Relaxed surfaces of CaS4Si4Li2 (P-3m1)

Miller indices refer to the conventional cell with roughly a = 4.0 Å, c = 16.2 Å. A slab's termination, or an adsorbate's site, needn't be the most stable one. Unless it was free, the lattice is the bulk crystal's, which may come from another functional.

A (0001) slab (1 Ca, 2 Li, 4 S and 4 Si atoms), relaxed in r2SCAN:
11
Lattice="3.9999 0 0 -2 3.464 0 0 0 29.2057" pbc="T T F"
Li 2 1.155 7.699
S 0 2.309 8.015
Si 0 2.309 10.173
Si 2 1.155 10.93
S 2 1.155 13.074
Ca 0 0 14.603
S 0 2.309 16.132
Si 0 2.309 18.276
Si 2 1.155 19.033
S 2 1.155 21.19
Li 0 2.309 21.507
